Relaxed structures from a DFT study of gaseous CuCp(PF3); name: (cyclopentadienyl)(trifluorophosphine)copper

They can include metastable forms and fragments. An ion may have rearranged or come apart. Learned potentials proposed many of the starting structures.

The neutral form of CuCp(PF3) (5 C, 1 Cu, 3 F, 5 H and 1 P atoms, singlet), relaxed in ωB97X-D3(BJ):
15
pbc="F F F"
Cu -0.298 0.097 -0.407
C 0.579 0.918 1.418
C -0.216 -0.218 1.753
C 0.339 -1.356 1.095
C 1.478 -0.923 0.352
C 1.627 0.482 0.552
H 0.427 1.935 1.778
H -1.083 -0.221 2.415
H -0.028 -2.38 1.166
H 2.133 -1.558 -0.245
H 2.416 1.108 0.136
F -1.53 -0.618 -3.201
P -1.512 0.438 -2.053
F -3.051 0.577 -1.842
F -1.282 1.716 -2.917

The cation of CuCp(PF3) (5 C, 1 Cu, 3 F, 5 H and 1 P atoms, charge +1, doublet), relaxed in ωB97X-D3(BJ):
15
pbc="F F F"
Cu -0.426 -0.009 -0.394
C 0.499 0.896 1.483
C -0.167 -0.271 1.829
C 0.482 -1.404 1.119
C 1.528 -0.898 0.354
C 1.569 0.53 0.574
H 0.295 1.901 1.854
H -1.002 -0.364 2.526
H 0.194 -2.452 1.216
H 2.223 -1.469 -0.263
H 2.3 1.219 0.143
F -1.957 -0.706 -3.123
P -1.604 0.464 -2.19
F -2.983 1.105 -1.964
F -0.951 1.457 -3.165

The anion of CuCp(PF3) (5 C, 1 Cu, 3 F, 5 H and 1 P atoms, charge -1, doublet), relaxed in ωB97X-D3(BJ):
15
pbc="F F F"
Cu -0.364 0.229 -0.466
C 0.563 0.874 1.522
C -0.195 -0.308 1.762
C 0.396 -1.367 1.015
C 1.522 -0.841 0.318
C 1.625 0.544 0.631
H 0.369 1.859 1.953
H -1.076 -0.388 2.402
H 0.049 -2.402 0.984
H 2.187 -1.4 -0.343
H 2.385 1.232 0.255
F -2.123 -0.538 -3.065
P -1.652 0.725 -2.167
F -3.2 0.704 -1.427
F -0.486 1.077 -3.375
